Relaxed structures from a DFT study of S substituting for Ni at the coincidence interface of Si-terminated NiSi2(111) with Ti-terminated TiN(111)

They can include metastable forms and reference structures, such as a clean host or a free molecule. Learned potentials proposed many of the starting structures, and made any amorphous part.

A periodic cell (N36Ni34SSi70Ti48), relaxed in r2SCAN with the first 45 atoms held:
189
Lattice="9.52 3.2978 0 -7.616 6.5957 0 0 0 25.4853" pbc="T T T"
N 3.16 1.16 19.832
N 0.298 1.735 19.925
N 5.089 3.35 19.925
N -3.524 4.99 19.925
N -2.553 2.259 19.969
N 7.909 2.808 19.999
N 2.236 3.923 19.963
N -0.642 4.45 19.999
N -6.387 5.575 19.963
N 4.115 6.116 19.999
N 1.256 6.656 20.042
N -1.602 7.174 19.963
Ti 4.713 1.685 20.968
Ti 1.928 2.243 20.968
Ti -4.779 6.147 20.968
Ti -0.06 0.109 21.111
Ti 3.859 4.474 21.111
Ti -1.936 5.493 21.111
Ti -0.968 2.774 21.222
Ti -3.791 3.374 21.222
Ti 6.621 3.927 21.222
Ti 0.981 4.978 21.207
Ti 2.846 7.258 21.207
Ti -0.061 7.733 21.207
Si 1.123 2.339 23.24
Si 5.199 2.334 23.24
Si -4.46 5.403 23.24
Si 2.999 5.609 23.225
Si -0.523 5.67 23.225
Si 1.291 8.69 23.225
Si -2.553 2.259 23.274
Ni 3.16 1.16 23.7
Ni -0.689 1.115 23.899
Ni -2.493 4.446 23.899
Ni 5.044 4.515 23.899
Ni 1.221 4.475 24.158
Ni 3.162 7.718 24.158
Ni -0.617 7.777 24.158
Si -0.659 3.339 24.746
Si 3.171 3.349 24.654
Si 6.956 3.378 24.746
Si -6.358 6.672 24.654
Si -2.567 6.651 24.654
Si 5.086 6.657 24.746
Si 1.256 6.656 24.872
Si 3.141 1.173 0.635
Si -0.675 1.169 0.748
Si -2.563 4.474 0.746
Si 5.039 4.481 0.746
Si 1.232 4.482 0.898
Si -0.665 7.773 0.896
Si 3.132 7.774 0.898
Ni 3.171 3.347 1.53
Ni -6.381 6.721 1.542
Ni -2.613 6.66 1.538
Ni -0.695 3.352 1.585
Ni 6.93 3.411 1.589
Ni 5.073 6.669 1.585
Ni 1.231 6.68 1.69
Si 1.244 2.297 2.333
Si 5.04 2.262 2.336
Si -4.5 5.586 2.326
Si -0.697 5.569 2.341
Si 3.154 5.557 2.331
Si 1.231 8.905 2.346
Si -2.579 2.283 2.386
Si -0.7 3.386 3.904
Si 3.141 3.374 3.865
Si 6.914 3.409 3.912
Si -6.404 6.73 3.878
Si -2.619 6.681 3.874
Si 5.029 6.69 3.902
Si 1.21 6.7 3.953
Ni -4.537 5.599 4.646
Ni 3.119 5.573 4.634
Ni -2.602 2.304 4.718
Ni 1.226 2.337 4.659
Ni 5.028 2.267 4.667
Ni -0.707 5.592 4.651
Ni 1.21 8.921 4.659
Si -0.668 1.218 5.43
Si -2.62 4.528 5.415
Si 5 4.477 5.421
Si -0.686 7.792 5.449
Si 3.096 7.782 5.42
Si 3.101 1.202 5.457
Si 1.205 4.52 5.463
Si -2.621 2.326 7.014
Si 1.219 2.345 7.01
Si 4.965 2.294 7.017
Si -4.554 5.634 6.989
Si -0.707 5.643 6.987
Si 3.076 5.582 6.976
Si 1.215 8.921 6.995
Ni -0.68 1.219 7.713
Ni 4.95 4.505 7.702
Ni -2.611 4.573 7.687
Ni 3.065 7.762 7.708
Ni 3.061 1.211 7.756
Ni 1.187 4.562 7.791
Ni -0.703 7.81 7.755
Si 6.885 3.45 8.405
Si 5.008 6.735 8.44
Si -0.708 3.418 8.452
Si 1.182 6.749 8.629
Si 3.062 3.369 8.678
Si -6.398 6.691 8.692
Si -2.681 6.803 8.659
Si -2.546 4.594 9.938
Si 4.942 4.606 10.018
Si -0.601 1.24 10.063
Si -0.748 7.908 10.084
Si 3.113 7.88 10.08
Si 1.203 4.641 10.155
Ni 6.896 3.599 10.613
Ni -0.726 3.498 10.693
Ni 5.084 6.777 10.679
Ni 3.045 3.604 11.017
Ni -2.54 6.83 11.001
Ni 1.163 6.878 10.991
Si -2.578 2.39 11.611
Si 0.948 2.383 11.642
Si -0.685 5.628 11.647
Si 5.151 2.768 11.718
Si 3.204 5.805 11.662
Si 3.206 1.35 11.774
Si 0.78 9.072 11.756
Si -3.711 5.17 11.939
S -6.289 5.64 12.207
Ti 6.706 3.852 13.646
Ti -0.925 2.838 13.701
Ti -3.839 3.342 13.749
Ti 0.968 5.017 13.717
Ti 3.806 4.421 13.795
Ti 2.822 7.206 13.836
Ti -0.011 7.682 13.795
Ti 0.02 0.062 13.859
Ti 4.755 1.663 13.893
Ti 1.931 2.269 13.893
Ti -1.942 5.566 13.862
Ti -4.805 6.144 13.925
N -1.287 1.187 14.927
N -2.241 3.892 14.934
N 5.399 4.975 14.909
N 6.372 2.25 14.956
N 3.521 2.801 15.016
N 0.619 3.382 14.969
N -5.1 4.443 14.995
N 2.535 5.528 14.975
N -0.296 6.068 14.99
N 1.554 8.303 14.991
N 1.565 0.643 15.06
N -3.183 6.634 15.051
Ti -2.557 2.254 16.145
Ti 3.174 1.168 16.235
Ti 0.286 1.731 16.2
Ti 7.915 2.809 16.182
Ti 5.095 3.364 16.181
Ti 2.219 3.914 16.193
Ti -0.641 4.446 16.181
Ti -3.5 4.984 16.214
Ti -6.372 5.55 16.238
Ti 4.118 6.101 16.187
Ti 1.271 6.644 16.211
Ti -1.577 7.19 16.215
N -0.037 0.057 17.468
N 4.777 1.714 17.457
N 1.878 2.272 17.458
N -0.978 2.806 17.461
N -3.816 3.341 17.465
N 6.659 3.914 17.463
N 3.809 4.473 17.458
N 0.945 5.01 17.472
N -1.895 5.534 17.469
N -4.774 6.086 17.466
N 2.838 7.197 17.48
N 0.001 7.747 17.474
Ti 1.556 0.605 18.692
Ti -1.284 1.155 18.743
Ti 6.363 2.259 18.738
Ti 3.484 2.828 18.691
Ti 0.609 3.382 18.738
Ti -2.229 3.903 18.747
Ti -5.103 4.427 18.743
Ti 5.383 5.009 18.744
Ti -3.171 6.642 18.693
Ti 2.522 5.564 18.773
Ti -0.32 6.105 18.774
Ti 1.567 8.294 18.779

A periodic cell (N36Ni34SSi70Ti48), relaxed in r2SCAN with the first 45 atoms held:
189
Lattice="9.52 3.2978 0 -7.616 6.5957 0 0 0 25.4853" pbc="T T T"
N 3.16 1.16 19.832
N 0.298 1.735 19.925
N 5.089 3.35 19.925
N -3.524 4.99 19.925
N -2.553 2.259 19.969
N 7.909 2.808 19.999
N 2.236 3.923 19.963
N -0.642 4.45 19.999
N -6.387 5.575 19.963
N 4.115 6.116 19.999
N 1.256 6.656 20.042
N -1.602 7.174 19.963
Ti 4.713 1.685 20.968
Ti 1.928 2.243 20.968
Ti -4.779 6.147 20.968
Ti -0.06 0.109 21.111
Ti 3.859 4.474 21.111
Ti -1.936 5.493 21.111
Ti -0.968 2.774 21.222
Ti -3.791 3.374 21.222
Ti 6.621 3.927 21.222
Ti 0.981 4.978 21.207
Ti 2.846 7.258 21.207
Ti -0.061 7.733 21.207
Si 1.123 2.339 23.24
Si 5.199 2.334 23.24
Si -4.46 5.403 23.24
Si 2.999 5.609 23.225
Si -0.523 5.67 23.225
Si 1.291 8.69 23.225
Si -2.553 2.259 23.274
Ni 3.16 1.16 23.7
Ni -0.689 1.115 23.899
Ni -2.493 4.446 23.899
Ni 5.044 4.515 23.899
Ni 1.221 4.475 24.158
Ni 3.162 7.718 24.158
Ni -0.617 7.777 24.158
Si -0.659 3.339 24.746
Si 3.171 3.349 24.654
Si 6.956 3.378 24.746
Si -6.358 6.672 24.654
Si -2.567 6.651 24.654
Si 5.086 6.657 24.746
Si 1.256 6.656 24.872
Si 3.159 1.16 0.627
Si -0.654 1.152 0.741
Si -2.544 4.458 0.741
Si 5.057 4.465 0.741
Si 1.251 4.463 0.894
Si -0.643 7.756 0.893
Si 3.155 7.75 0.893
Ni 3.19 3.329 1.522
Ni -2.593 6.643 1.522
Ni -6.353 6.698 1.522
Ni -0.676 3.329 1.579
Ni 6.955 3.396 1.58
Ni 5.101 6.648 1.579
Ni 1.255 6.656 1.685
Si 5.066 2.243 2.313
Si 1.267 2.269 2.314
Si -0.676 5.545 2.323
Si 3.183 5.537 2.322
Si -4.471 5.562 2.313
Si 1.26 8.885 2.322
Si -2.553 2.259 2.388
Si -0.66 3.343 3.894
Si 3.18 3.342 3.852
Si 6.961 3.374 3.895
Si -2.576 6.646 3.852
Si -6.356 6.683 3.852
Si 1.255 6.656 3.943
Si 5.081 6.653 3.894
Ni 5.077 2.236 4.628
Ni 1.268 2.283 4.629
Ni -0.671 5.548 4.62
Ni 3.178 5.541 4.62
Ni -4.483 5.556 4.627
Ni 1.26 8.879 4.62
Ni -2.554 2.259 4.724
Si -0.616 1.16 5.415
Si 3.159 1.159 5.426
Si 5.046 4.428 5.416
Si -2.569 4.487 5.415
Si 1.256 4.475 5.41
Si -0.633 7.746 5.406
Si 3.145 7.746 5.407
Si 5.045 2.229 6.968
Si -2.554 2.258 7.015
Si 1.29 2.258 6.968
Si 3.15 5.539 6.957
Si -4.473 5.587 6.967
Si -0.66 5.572 6.957
Si 1.275 8.855 6.956
Ni -0.599 1.142 7.699
Ni 3.159 1.159 7.72
Ni 5.022 4.421 7.701
Ni -2.563 4.509 7.7
Ni 1.261 4.486 7.693
Ni -0.627 7.735 7.688
Ni 3.132 7.746 7.689
Si 6.96 3.345 8.396
Si -0.636 3.357 8.396
Si 5.057 6.667 8.397
Si 3.109 3.281 8.668
Si -6.271 6.65 8.665
Si -2.594 6.735 8.665
Si 1.255 6.655 8.785
Si -0.611 1.112 9.989
Si 5.005 4.444 9.993
Si -2.534 4.51 9.989
Si 1.238 4.452 10.011
Si 3.168 7.741 10.007
Si -0.643 7.768 10.006
Ni -0.686 3.31 10.631
Ni 6.947 3.407 10.632
Ni 5.119 6.646 10.633
Ni 3.028 3.496 11.059
Ni -6.419 6.472 11.054
Ni -2.366 6.696 11.054
Si -2.553 2.257 11.586
Si 0.862 2.108 11.716
Si 5.132 2.667 11.715
Si -0.729 5.247 11.715
Si -4.128 5.288 11.72
Si 3.458 5.642 11.714
Si 1.031 9.074 11.717
Si 3.16 1.156 11.762
S 1.251 6.661 12.104
Ti -0.939 2.864 13.672
Ti 6.683 3.858 13.673
Ti 5.638 6.653 13.673
Ti 0.03 0.094 13.848
Ti 3.799 4.404 13.847
Ti -1.968 5.579 13.847
Ti 4.743 1.664 13.901
Ti 1.933 2.282 13.899
Ti 0.917 5.03 13.869
Ti -4.813 6.134 13.901
Ti 2.835 7.178 13.87
Ti 0.016 7.766 13.872
N -1.281 1.183 14.911
N -2.256 3.9 14.911
N 5.399 4.994 14.911
N 1.569 0.648 15.041
N 6.342 2.271 14.992
N 3.51 2.794 15.042
N 0.607 3.362 14.991
N -5.087 4.445 14.991
N 2.532 5.56 15.014
N -0.333 6.099 15.014
N -3.218 6.635 15.042
N 1.567 8.311 15.015
Ti -2.553 2.26 16.13
Ti 3.159 1.161 16.235
Ti 0.284 1.73 16.194
Ti 7.915 2.82 16.2
Ti 5.089 3.366 16.194
Ti 2.213 3.92 16.222
Ti -0.655 4.45 16.2
Ti -3.512 4.982 16.194
Ti -6.374 5.557 16.223
Ti 4.122 6.105 16.2
Ti -1.594 7.196 16.222
Ti 1.255 6.657 16.266
N -0.037 0.061 17.472
N 4.767 1.718 17.466
N 1.873 2.273 17.466
N -0.984 2.808 17.465
N -3.812 3.345 17.465
N 6.657 3.925 17.465
N 3.805 4.479 17.472
N 0.937 5.011 17.488
N -1.905 5.537 17.472
N -4.777 6.085 17.466
N 2.84 7.204 17.488
N -0.011 7.755 17.488
Ti 1.555 0.606 18.695
Ti -1.286 1.159 18.745
Ti 6.362 2.262 18.741
Ti 3.482 2.827 18.695
Ti 0.604 3.382 18.741
Ti -2.233 3.905 18.745
Ti -5.103 4.431 18.741
Ti 5.382 5.011 18.745
Ti -3.173 6.643 18.695
Ti 2.521 5.566 18.783
Ti -0.321 6.106 18.784
Ti 1.567 8.298 18.784

A periodic cell (N36Ni34SSi70Ti48), relaxed in r2SCAN with the first 45 atoms held:
189
Lattice="9.52 3.2978 0 -7.616 6.5957 0 0 0 25.4853" pbc="T T T"
N 3.16 1.16 19.832
N 0.298 1.735 19.925
N 5.089 3.35 19.925
N -3.524 4.99 19.925
N -2.553 2.259 19.969
N 7.909 2.808 19.999
N 2.236 3.923 19.963
N -0.642 4.45 19.999
N -6.387 5.575 19.963
N 4.115 6.116 19.999
N 1.256 6.656 20.042
N -1.602 7.174 19.963
Ti 4.713 1.685 20.968
Ti 1.928 2.243 20.968
Ti -4.779 6.147 20.968
Ti -0.06 0.109 21.111
Ti 3.859 4.474 21.111
Ti -1.936 5.493 21.111
Ti -0.968 2.774 21.222
Ti -3.791 3.374 21.222
Ti 6.621 3.927 21.222
Ti 0.981 4.978 21.207
Ti 2.846 7.258 21.207
Ti -0.061 7.733 21.207
Si 1.123 2.339 23.24
Si 5.199 2.334 23.24
Si -4.46 5.403 23.24
Si 2.999 5.609 23.225
Si -0.523 5.67 23.225
Si 1.291 8.69 23.225
Si -2.553 2.259 23.274
Ni 3.16 1.16 23.7
Ni -0.689 1.115 23.899
Ni -2.493 4.446 23.899
Ni 5.044 4.515 23.899
Ni 1.221 4.475 24.158
Ni 3.162 7.718 24.158
Ni -0.617 7.777 24.158
Si -0.659 3.339 24.746
Si 3.171 3.349 24.654
Si 6.956 3.378 24.746
Si -6.358 6.672 24.654
Si -2.567 6.651 24.654
Si 5.086 6.657 24.746
Si 1.256 6.656 24.872
Si 3.164 1.095 0.639
Si -0.648 1.082 0.745
Si -2.543 4.385 0.749
Si 5.059 4.394 0.749
Si 1.257 4.385 0.893
Si -0.641 7.67 0.898
Si 3.16 7.672 0.9
Ni 3.188 3.25 1.545
Ni -6.348 6.617 1.528
Ni -2.586 6.552 1.543
Ni -0.668 3.248 1.579
Ni 6.962 3.301 1.58
Ni 5.102 6.561 1.594
Ni 1.261 6.565 1.692
Si 5.07 2.147 2.321
Si 1.264 2.172 2.34
Si -0.664 5.445 2.343
Si -4.473 5.468 2.33
Si 1.27 8.789 2.33
Si 3.183 5.443 2.353
Si 6.977 5.452 2.383
Si -0.654 3.181 3.9
Si 3.174 3.179 3.885
Si 6.975 3.196 3.895
Si -6.349 6.525 3.864
Si -2.572 6.477 3.879
Si 5.09 6.485 3.912
Si 1.269 6.484 3.956
Ni 5.078 2.059 4.638
Ni 1.285 8.699 4.631
Ni 1.252 2.102 4.672
Ni -4.486 5.381 4.654
Ni -0.651 5.375 4.654
Ni 3.185 5.373 4.675
Ni 6.987 5.361 4.71
Si 5.074 4.239 5.422
Si -2.566 4.282 5.393
Si -4.458 7.575 5.442
Si -0.62 7.579 5.402
Si -0.626 0.954 5.482
Si 1.265 4.276 5.457
Si 3.156 7.569 5.463
Si 1.249 1.987 7.028
Si 5.059 1.984 6.983
Si -4.481 5.343 7.001
Si -0.646 5.32 6.984
Si 3.155 5.288 7.009
Si 6.981 5.288 7.013
Si 1.307 8.609 6.976
Ni -2.555 4.241 7.65
Ni 5.046 4.171 7.699
Ni -4.469 7.508 7.718
Ni -0.591 7.506 7.673
Ni -0.647 0.827 7.813
Ni 1.263 4.201 7.78
Ni 3.16 7.492 7.792
Si -0.672 3.074 8.42
Si 5.094 6.421 8.438
Si -2.576 6.433 8.548
Si 1.29 6.363 8.577
Si 3.125 3.005 8.699
Si 6.926 3.051 8.677
Si -6.266 6.413 8.745
Si -2.521 4.143 9.948
Si 5.014 4.197 9.915
Si -0.52 7.433 9.935
Si 1.227 4.1 10.135
Si -0.698 0.65 10.16
Si 3.174 7.451 10.157
Ni -0.761 2.872 10.637
Ni 5.127 6.344 10.691
Ni -2.349 6.23 10.787
Ni 1.227 6.306 10.937
Ni 3.095 3.155 11.1
Ni -6.316 6.226 11.145
Si 1.175 8.555 11.63
Si 0.946 1.905 11.662
Si -0.624 4.897 11.651
Si -4.176 5.074 11.687
Si 6.929 5.329 11.74
Si 3.2 5.41 11.665
Si -4.386 7.512 11.665
Si 5.249 3.333 11.99
S -1.633 7.779 12.115
Ti -0.935 2.868 13.652
Ti -3.858 3.384 13.725
Ti -1.957 5.642 13.737
Ti 2.805 7.239 13.696
Ti -0.008 0.083 13.78
Ti 0.969 5.083 13.758
Ti 1.943 2.297 13.86
Ti 6.673 3.966 13.9
Ti 3.797 4.462 13.895
Ti -4.827 6.135 13.863
Ti -0.006 7.804 13.851
Ti 4.704 1.753 13.964
N 0.625 3.412 14.921
N -2.243 3.939 14.888
N -0.335 6.12 14.942
N 1.549 0.662 14.993
N -1.246 1.218 14.96
N 6.343 2.285 15.05
N -5.117 4.457 14.958
N 5.382 5.042 14.994
N 2.522 5.615 14.991
N -3.213 6.661 15.003
N 1.588 8.346 14.985
N 3.473 2.856 15.075
Ti -0.652 4.481 16.143
Ti 3.145 1.173 16.221
Ti 0.29 1.752 16.177
Ti -2.545 2.298 16.178
Ti 7.926 2.836 16.218
Ti 2.19 3.949 16.21
Ti -3.508 5.016 16.171
Ti -6.368 5.579 16.189
Ti 4.113 6.144 16.193
Ti 1.252 6.685 16.198
Ti -1.593 7.205 16.223
Ti 5.074 3.39 16.255
N -0.029 0.078 17.461
N 4.76 1.721 17.469
N 1.874 2.292 17.456
N -0.967 2.834 17.46
N -3.817 3.372 17.464
N 6.662 3.94 17.483
N 3.792 4.504 17.478
N 0.93 5.035 17.467
N -1.906 5.547 17.453
N -4.778 6.096 17.451
N 2.827 7.225 17.473
N -0.009 7.762 17.478
Ti 1.556 0.612 18.687
Ti -1.285 1.167 18.748
Ti 6.364 2.267 18.749
Ti 3.476 2.834 18.696
Ti 0.604 3.391 18.737
Ti -2.23 3.919 18.737
Ti -5.105 4.441 18.735
Ti -3.176 6.649 18.688
Ti 5.381 5.022 18.758
Ti 2.518 5.573 18.772
Ti -0.321 6.111 18.771
Ti 1.569 8.301 18.775

A periodic cell (N36Ni35Si70Ti48), relaxed in r2SCAN with the first 45 atoms held:
189
Lattice="9.52 3.2978 0 -7.616 6.5957 0 0 0 25.4853" pbc="T T T"
N 3.16 1.16 19.832
N 0.298 1.735 19.925
N 5.089 3.35 19.925
N -3.524 4.99 19.925
N -2.553 2.259 19.969
N 7.909 2.808 19.999
N 2.236 3.923 19.963
N -0.642 4.45 19.999
N -6.387 5.575 19.963
N 4.115 6.116 19.999
N 1.256 6.656 20.042
N -1.602 7.174 19.963
Ti 4.713 1.685 20.968
Ti 1.928 2.243 20.968
Ti -4.779 6.147 20.968
Ti -0.06 0.109 21.111
Ti 3.859 4.474 21.111
Ti -1.936 5.493 21.111
Ti -0.968 2.774 21.222
Ti -3.791 3.374 21.222
Ti 6.621 3.927 21.222
Ti 0.981 4.978 21.207
Ti 2.846 7.258 21.207
Ti -0.061 7.733 21.207
Si 1.123 2.339 23.24
Si 5.199 2.334 23.24
Si -4.46 5.403 23.24
Si 2.999 5.609 23.225
Si -0.523 5.67 23.225
Si 1.291 8.69 23.225
Si -2.553 2.259 23.274
Ni 3.16 1.16 23.7
Ni -0.689 1.115 23.899
Ni -2.493 4.446 23.899
Ni 5.044 4.515 23.899
Ni 1.221 4.475 24.158
Ni 3.162 7.718 24.158
Ni -0.617 7.777 24.158
Si -0.659 3.339 24.746
Si 3.171 3.349 24.654
Si 6.956 3.378 24.746
Si -6.358 6.672 24.654
Si -2.567 6.651 24.654
Si 5.086 6.657 24.746
Si 1.256 6.656 24.872
Si 3.124 1.118 0.642
Si -0.69 1.104 0.748
Si -2.585 4.407 0.75
Si 5.017 4.417 0.751
Si 1.205 4.412 0.898
Si -0.689 7.695 0.9
Si 3.112 7.7 0.905
Ni 3.135 3.281 1.542
Ni -6.397 6.647 1.541
Ni -2.64 6.579 1.547
Ni -0.724 3.271 1.585
Ni 6.912 3.329 1.583
Ni 5.048 6.589 1.597
Ni 1.204 6.594 1.701
Si 1.207 2.209 2.349
Si 5.008 2.181 2.322
Si -4.533 5.494 2.347
Si 1.211 8.819 2.343
Si -0.727 5.473 2.352
Si 3.124 5.474 2.364
Si 6.91 5.484 2.395
Si -0.76 3.228 3.91
Si 3.071 3.239 3.884
Si 6.87 3.251 3.902
Si -2.679 6.527 3.888
Si 4.984 6.538 3.92
Si -6.451 6.581 3.88
Si 1.161 6.532 3.969
Ni 4.962 2.122 4.635
Ni 1.148 2.172 4.686
Ni -4.6 5.433 4.679
Ni -0.771 5.417 4.666
Ni 3.075 5.428 4.692
Ni 6.867 5.416 4.73
Ni 1.172 8.752 4.651
Si -2.69 4.334 5.434
Si -0.75 7.632 5.394
Si -0.737 1.023 5.475
Si 1.146 4.347 5.487
Si 4.949 4.295 5.457
Si -4.576 7.636 5.454
Si 3.032 7.621 5.492
Si 1.103 2.095 7.041
Si 4.883 2.072 6.983
Si -4.648 5.415 7.027
Si -0.808 5.386 7.001
Si 3.009 5.373 7.036
Si 6.825 5.374 7.031
Si 1.144 8.689 6.99
Ni -2.729 4.312 7.712
Ni -4.637 7.593 7.736
Ni -0.788 7.58 7.654
Ni -0.782 0.935 7.791
Ni 1.109 4.316 7.824
Ni 4.895 4.253 7.755
Ni 2.982 7.569 7.832
Si -0.821 3.166 8.45
Si 4.911 6.493 8.495
Si 6.793 3.165 8.587
Si -2.803 6.499 8.613
Si 1.067 6.493 8.63
Si 2.949 3.085 8.729
Si -6.436 6.503 8.748
Si -0.906 7.587 9.859
Si -2.741 4.219 10.032
Si 4.759 4.274 9.99
Si -0.863 0.78 10.14
Si 1.033 4.25 10.181
Si 2.948 7.555 10.191
Ni -0.907 3.01 10.666
Ni 4.889 6.374 10.763
Ni -2.696 6.308 10.896
Ni 0.957 6.503 10.992
Ni -6.494 6.337 11.139
Ni 2.894 3.241 11.159
Si 2.905 5.473 11.647
Si 0.804 1.992 11.68
Si -4.491 5.101 11.664
Si -0.84 5.087 11.67
Si 6.777 5.349 11.699
Si -4.495 7.612 11.703
Si 5.336 3.027 11.773
Si 0.924 8.818 11.759
Ni -1.127 7.739 11.958
Ti -0.945 2.855 13.645
Ti -3.855 3.386 13.746
Ti 0.991 5.074 13.735
Ti 2.837 7.251 13.709
Ti 0.021 0.096 13.831
Ti 4.758 1.703 13.844
Ti 6.689 3.871 13.78
Ti 3.815 4.461 13.793
Ti -1.93 5.626 13.82
Ti 1.951 2.295 13.851
Ti -4.782 6.149 13.879
Ti 0.063 7.77 13.942
N -1.259 1.205 14.932
N 0.628 3.406 14.913
N -2.234 3.924 14.894
N 5.409 5.019 14.931
N 1.583 0.663 15.003
N 6.36 2.263 15.027
N 3.52 2.837 14.995
N -5.102 4.466 14.978
N 2.55 5.596 14.971
N -0.304 6.098 14.98
N -3.188 6.673 15.007
N 1.625 8.343 15.031
Ti -2.533 2.286 16.15
Ti 3.176 1.181 16.205
Ti 0.304 1.75 16.175
Ti 7.938 2.841 16.228
Ti 5.085 3.389 16.203
Ti 2.22 3.935 16.182
Ti -0.634 4.462 16.16
Ti -3.485 5.012 16.182
Ti -6.351 5.578 16.209
Ti 4.13 6.127 16.174
Ti 1.282 6.665 16.232
Ti -1.581 7.204 16.22
N 1.886 2.289 17.443
N -0.019 0.078 17.467
N 4.771 1.727 17.458
N -0.966 2.82 17.458
N -3.809 3.361 17.456
N 6.661 3.933 17.468
N 3.805 4.492 17.457
N 0.947 5.02 17.466
N -1.894 5.541 17.461
N -4.762 6.103 17.454
N 2.849 7.217 17.477
N 0.004 7.758 17.485
Ti 1.562 0.616 18.687
Ti -1.281 1.164 18.745
Ti 6.366 2.264 18.743
Ti 3.482 2.832 18.687
Ti 0.61 3.39 18.731
Ti -2.228 3.911 18.741
Ti -5.099 4.436 18.736
Ti 5.386 5.015 18.745
Ti -3.171 6.649 18.687
Ti 2.525 5.568 18.767
Ti -0.317 6.109 18.776
Ti 1.574 8.3 18.781
